Relaxed crystal structures

Nb4CrGe3 (I4/mcm), relaxed in r2SCAN:
{"group": "I4/mcm", "cell": {"a": 10.136, "c": 5.013}, "sites": [["Cr", "4b", 0, 0.5, 0.25], ["Nb", "16k", 0.0804, 0.221, 0], ["Ge", "4a", 0, 0, 0.25], ["Ge", "8h", 0.1585, 0.6585, 0]]}

Nb4CoGe3 (I4/mcm), relaxed in r2SCAN:
{"group": "I4/mcm", "cell": {"a": 10.074, "c": 4.954}, "sites": [["Co", "4b", 0, 0.5, 0.25], ["Nb", "16k", 0.0839, 0.2195, 0], ["Ge", "4a", 0, 0, 0.25], ["Ge", "8h", 0.1521, 0.6521, 0]]}

Nb4NiSn2Si (I4/mcm), relaxed in r2SCAN:
{"group": "I4/mcm", "cell": {"a": 10.477, "c": 4.999}, "sites": [["Ni", "4b", 0, 0.5, 0.25], ["Nb", "16k", 0.0811, 0.2049, 0], ["Si", "4a", 0, 0, 0.25], ["Sn", "8h", 0.1493, 0.6493, 0]]}

Nb4PdSn2Si (I4/mcm), relaxed in r2SCAN:
{"group": "I4/mcm", "cell": {"a": 10.549, "c": 5.109}, "sites": [["Pd", "4b", 0, 0.5, 0.25], ["Nb", "16k", 0.0774, 0.2041, 0], ["Si", "4a", 0, 0, 0.25], ["Sn", "8h", 0.1565, 0.6565, 0]]}

Nb4CuSn2B (I4/mcm), relaxed in PBEsol:
{"group": "I4/mcm", "cell": {"a": 10.388, "c": 4.845}, "sites": [["Cu", "4b", 0, 0.5, 0.25], ["Nb", "16k", 0.0738, 0.189, 0], ["B", "4a", 0, 0, 0.25], ["Sn", "8h", 0.1548, 0.6548, 0]]}

Nb4CuSn2B (I4/mcm), relaxed in r2SCAN:
{"group": "I4/mcm", "cell": {"a": 10.482, "c": 4.872}, "sites": [["Cu", "4b", 0, 0.5, 0.25], ["Nb", "16k", 0.0736, 0.1884, 0], ["B", "4a", 0, 0, 0.25], ["Sn", "8h", 0.1543, 0.6543, 0]]}
